Relaxed surfaces of NiRh2Sb3Te3 (Pmn21)

Miller indices refer to the conventional cell with roughly a = 12.0 Å, b = 5.4 Å, c = 6.4 Å. A slab's termination, or an adsorbate's site, needn't be the most stable one. Unless it was free, the lattice is the bulk crystal's, which may come from another functional.

A (310) slab with C added as an adsorbate (1 C, 6 Ni, 12 Rh, 18 Sb and 18 Te atoms), relaxed in RPBE with the first 30 atoms held:
55
Lattice="6.4712 0 0 0 20.3311 0 0 0 22.3353" pbc="T T F"
Sb 5.531 1.456 6.044
Sb 5.445 8.18 6.03
Te 4.092 11.473 6.019
Te 4.083 4.712 6.082
Sb 5.559 15.032 6.089
Te 4.176 18.232 6.085
Rh 3.327 0.314 6.837
Rh 6.405 10.469 6.838
Rh 6.413 3.739 6.942
Ni 3.297 7.082 6.899
Rh 3.331 13.905 6.85
Ni 6.429 17.294 6.947
Te 0.868 6.257 7.197
Te 0.857 12.987 7.184
Te 0.846 19.73 7.167
Sb 2.362 2.761 7.391
Sb 2.378 9.514 7.359
Sb 2.368 16.338 7.405
Sb 5.581 10.378 9.247
Te 4.096 0.237 9.267
Sb 5.523 3.578 9.325
Te 4.111 6.961 9.273
Te 4.141 13.744 9.27
Sb 5.549 17.131 9.295
Ni 0.001 12.771 9.838
Rh 6.469 19.533 9.825
Rh 0.01 5.97 9.883
Ni 3.237 2.608 9.997
Rh 3.246 9.409 9.953
Rh 3.233 16.177 10.011
Sb 2.272 11.805 10.477
Te 0.928 1.653 10.563
Sb 2.347 5.011 10.606
Te 0.871 8.419 10.569
Te 0.82 15.146 10.623
Sb 2.366 18.583 10.612
Sb 5.483 12.546 12.404
C 3.48 19.413 12.415
Sb 5.657 19.524 12.377
Sb 5.617 5.893 12.474
Te 4.148 2.534 12.625
Te 4.066 9.117 12.637
Te 3.832 15.909 12.669
Ni 0.024 8.312 12.937
Rh 3.069 11.592 12.878
Rh 0.139 1.573 12.993
Rh 3.181 4.977 13.025
Rh 6.311 14.978 13.007
Ni 2.562 18.047 13.275
Sb 2.091 13.849 13.745
Sb 2.396 0.437 13.777
Te 0.879 3.989 13.846
Sb 2.169 7.247 13.826
Te 0.747 10.658 13.774
Te 0.347 17.356 14.087

A (310) slab with C added as an adsorbate (1 C, 6 Ni, 12 Rh, 18 Sb and 18 Te atoms), relaxed in RPBE with the first 30 atoms held:
55
Lattice="6.4712 0 0 0 20.3311 0 0 0 22.3353" pbc="T T F"
Sb 5.531 1.456 6.044
Sb 5.445 8.18 6.03
Te 4.092 11.473 6.019
Te 4.083 4.712 6.082
Sb 5.559 15.032 6.089
Te 4.176 18.232 6.085
Rh 3.327 0.314 6.837
Rh 6.405 10.469 6.838
Rh 6.413 3.739 6.942
Ni 3.297 7.082 6.899
Rh 3.331 13.905 6.85
Ni 6.429 17.294 6.947
Te 0.868 6.257 7.197
Te 0.857 12.987 7.184
Te 0.846 19.73 7.167
Sb 2.362 2.761 7.391
Sb 2.378 9.514 7.359
Sb 2.368 16.338 7.405
Sb 5.581 10.378 9.247
Te 4.096 0.237 9.267
Sb 5.523 3.578 9.325
Te 4.111 6.961 9.273
Te 4.141 13.744 9.27
Sb 5.549 17.131 9.295
Ni 0.001 12.771 9.838
Rh 6.469 19.533 9.825
Rh 0.01 5.97 9.883
Ni 3.237 2.608 9.997
Rh 3.246 9.409 9.953
Rh 3.233 16.177 10.011
Sb 2.318 18.585 10.545
Te 0.909 1.634 10.574
Sb 2.357 4.99 10.587
Te 0.861 8.459 10.574
Sb 2.3 11.816 10.558
Te 0.868 15.153 10.561
Sb 5.686 5.59 12.403
Sb 5.594 12.791 12.435
Sb 5.612 19.382 12.423
Te 4.117 2.327 12.638
Te 4.033 9.327 12.633
Te 4.09 16.085 12.645
Ni 0.109 8.937 12.915
Ni 3.211 18.475 12.895
Rh 0.119 1.445 13.002
Rh 3.234 4.809 12.999
Rh 3.194 11.847 12.959
Rh 0.087 15.209 12.984
C 0.352 7.205 13.216
Sb 2.338 0.351 13.786
Sb 2.298 14.125 13.821
Te 0.964 17.571 13.801
Te 0.952 3.805 13.872
Sb 2.339 7.103 14.022
Te 0.865 11.075 13.952

A (310) slab (6 Ni, 12 Rh, 18 Sb and 18 Te atoms), relaxed in RPBE with the first 30 atoms held:
54
Lattice="6.4712 0 0 0 20.3311 0 0 0 22.3353" pbc="T T F"
Sb 5.531 1.456 6.044
Sb 5.445 8.18 6.03
Te 4.092 11.473 6.019
Te 4.083 4.712 6.082
Sb 5.559 15.032 6.089
Te 4.176 18.232 6.085
Rh 3.327 0.314 6.837
Rh 6.405 10.469 6.838
Rh 6.413 3.739 6.942
Ni 3.297 7.082 6.899
Rh 3.331 13.905 6.85
Ni 6.429 17.294 6.947
Te 0.868 6.257 7.197
Te 0.857 12.987 7.184
Te 0.846 19.73 7.167
Sb 2.362 2.761 7.391
Sb 2.378 9.514 7.359
Sb 2.368 16.338 7.405
Sb 5.581 10.378 9.247
Te 4.096 0.237 9.267
Sb 5.523 3.578 9.325
Te 4.111 6.961 9.273
Te 4.141 13.744 9.27
Sb 5.549 17.131 9.295
Ni 0.001 12.771 9.838
Rh 6.469 19.533 9.825
Rh 0.01 5.97 9.883
Ni 3.237 2.608 9.997
Rh 3.246 9.409 9.953
Rh 3.233 16.177 10.011
Sb 2.285 11.801 10.507
Sb 2.312 18.578 10.536
Te 0.906 1.633 10.569
Sb 2.343 4.999 10.586
Te 0.877 8.417 10.565
Te 0.861 15.141 10.572
Sb 5.589 12.613 12.444
Sb 5.602 19.367 12.43
Sb 5.609 5.858 12.473
Te 4.085 2.385 12.646
Te 4.098 9.116 12.636
Te 4.074 15.977 12.667
Ni 0.054 8.291 12.936
Rh 3.17 11.63 12.889
Ni 3.19 18.412 12.881
Rh 0.086 1.473 12.986
Rh 3.164 4.906 12.995
Rh 0.083 15.062 13.001
Sb 2.312 0.34 13.746
Te 0.851 3.903 13.819
Sb 2.204 7.193 13.807
Te 0.837 10.663 13.755
Sb 2.288 13.915 13.788
Te 0.937 17.476 13.754

A (310) slab with CH3 added as an adsorbate (1 C, 3 H, 6 Ni, 12 Rh, 18 Sb and 18 Te atoms), relaxed in RPBE with the first 30 atoms held:
58
Lattice="6.4712 0 0 0 20.3311 0 0 0 22.3353" pbc="T T F"
Sb 5.531 1.456 6.044
Sb 5.445 8.18 6.03
Te 4.092 11.473 6.019
Te 4.083 4.712 6.082
Sb 5.559 15.032 6.089
Te 4.176 18.232 6.085
Rh 3.327 0.314 6.837
Rh 6.405 10.469 6.838
Rh 6.413 3.739 6.942
Ni 3.297 7.082 6.899
Rh 3.331 13.905 6.85
Ni 6.429 17.294 6.947
Te 0.868 6.257 7.197
Te 0.857 12.987 7.184
Te 0.846 19.73 7.167
Sb 2.362 2.761 7.391
Sb 2.378 9.514 7.359
Sb 2.368 16.338 7.405
Sb 5.581 10.378 9.247
Te 4.096 0.237 9.267
Sb 5.523 3.578 9.325
Te 4.111 6.961 9.273
Te 4.141 13.744 9.27
Sb 5.549 17.131 9.295
Ni 0.001 12.771 9.838
Rh 6.469 19.533 9.825
Rh 0.01 5.97 9.883
Ni 3.237 2.608 9.997
Rh 3.246 9.409 9.953
Rh 3.233 16.177 10.011
Sb 2.29 11.785 10.492
Te 0.845 15.173 10.545
Te 0.907 1.637 10.571
Sb 2.347 5.003 10.59
Te 0.871 8.423 10.56
Sb 2.318 18.586 10.552
Sb 5.605 19.401 12.439
Sb 5.619 5.875 12.475
Sb 5.614 12.633 12.483
Te 4.107 9.134 12.628
Te 4.124 16.04 12.634
Te 4.095 2.411 12.652
Ni 0.066 8.316 12.939
Rh 3.196 11.636 12.904
Ni 3.194 18.453 12.918
Rh 0.097 1.496 12.997
Rh 3.172 4.931 13.001
Rh 0.085 15.097 13.02
Sb 2.338 13.974 13.681
Sb 2.325 0.383 13.783
Te 0.859 3.927 13.83
Sb 2.203 7.213 13.807
Te 0.875 10.68 13.78
Te 0.938 17.515 13.801
C 2.81 14.178 15.823
H 3.873 13.954 15.973
H 2.578 15.201 16.141
H 2.19 13.456 16.367

A (310) slab with CH3 added as an adsorbate (1 C, 3 H, 6 Ni, 12 Rh, 18 Sb and 18 Te atoms), relaxed in RPBE with the first 30 atoms held:
58
Lattice="6.4712 0 0 0 20.3311 0 0 0 22.3353" pbc="T T F"
Sb 5.531 1.456 6.044
Sb 5.445 8.18 6.03
Te 4.092 11.473 6.019
Te 4.083 4.712 6.082
Sb 5.559 15.032 6.089
Te 4.176 18.232 6.085
Rh 3.327 0.314 6.837
Rh 6.405 10.469 6.838
Rh 6.413 3.739 6.942
Ni 3.297 7.082 6.899
Rh 3.331 13.905 6.85
Ni 6.429 17.294 6.947
Te 0.868 6.257 7.197
Te 0.857 12.987 7.184
Te 0.846 19.73 7.167
Sb 2.362 2.761 7.391
Sb 2.378 9.514 7.359
Sb 2.368 16.338 7.405
Sb 5.581 10.378 9.247
Te 4.096 0.237 9.267
Sb 5.523 3.578 9.325
Te 4.111 6.961 9.273
Te 4.141 13.744 9.27
Sb 5.549 17.131 9.295
Ni 0.001 12.771 9.838
Rh 6.469 19.533 9.825
Rh 0.01 5.97 9.883
Ni 3.237 2.608 9.997
Rh 3.246 9.409 9.953
Rh 3.233 16.177 10.011
Sb 2.287 11.802 10.508
Sb 2.313 18.584 10.542
Te 0.876 1.665 10.587
Sb 2.344 4.999 10.6
Te 0.876 8.413 10.564
Te 0.862 15.14 10.568
Sb 5.602 12.608 12.444
Sb 5.635 19.367 12.407
Sb 5.633 5.846 12.485
Te 4.093 2.402 12.569
Te 4.106 9.114 12.639
Te 4.088 15.969 12.663
Ni 0.064 8.292 12.935
Rh 3.182 11.631 12.886
Ni 3.21 18.405 12.877
Rh 3.178 4.908 13.005
Rh 0.096 15.053 12.997
Rh 0.088 1.426 13.154
Sb 2.39 0.34 13.726
Te 0.948 17.466 13.746
Sb 2.207 7.196 13.808
Te 0.852 10.659 13.751
Sb 2.302 13.913 13.792
Te 0.872 3.946 13.9
C 5.972 1.107 15.217
H 5.855 0.037 15.438
H 5.017 1.615 15.407
H 0.26 1.528 15.891
